Relaxed point defects in YBa2Cu3O6 (P4/mmm)

Each is one defect in a periodic cell, named by the atoms that it adds and removes. Nearby atoms may have rearranged, and its site needn't be the most stable one. Unless it was free, the lattice is the bulk crystal's, which may come from another functional.

One interstitial O atom (Ba4Cu6O13Y2), relaxed in r2SCAN with the lattice free:
25
Lattice="3.8914 -3.8285 0 3.8914 3.8285 0 0 0 11.8102" pbc="T T T"
O 4.058 0.006 1.779
O 7.615 0.006 1.779
Ba 1.945 -1.85 2.253
Ba 1.945 1.861 2.253
Cu 3.901 0.006 4.288
Cu 7.772 0.006 4.288
O 1.945 0.006 4.446
O 3.891 -1.909 4.468
O 5.836 0.006 4.475
O 3.891 1.92 4.468
Y 1.945 -1.912 5.895
Y 5.836 -1.905 5.895
O 3.891 -1.909 7.321
O 1.945 0.006 7.343
O 5.836 0.006 7.315
O 3.891 1.92 7.321
Cu 3.901 0.006 7.501
Cu 7.772 0.006 7.501
Ba 1.945 -1.85 9.537
Ba 1.945 1.861 9.537
O 4.058 0.006 10.01
O 7.615 0.006 10.01
Cu 0.071 0.006 11.8
O 1.945 0.006 11.8
Cu 3.819 0.006 11.8
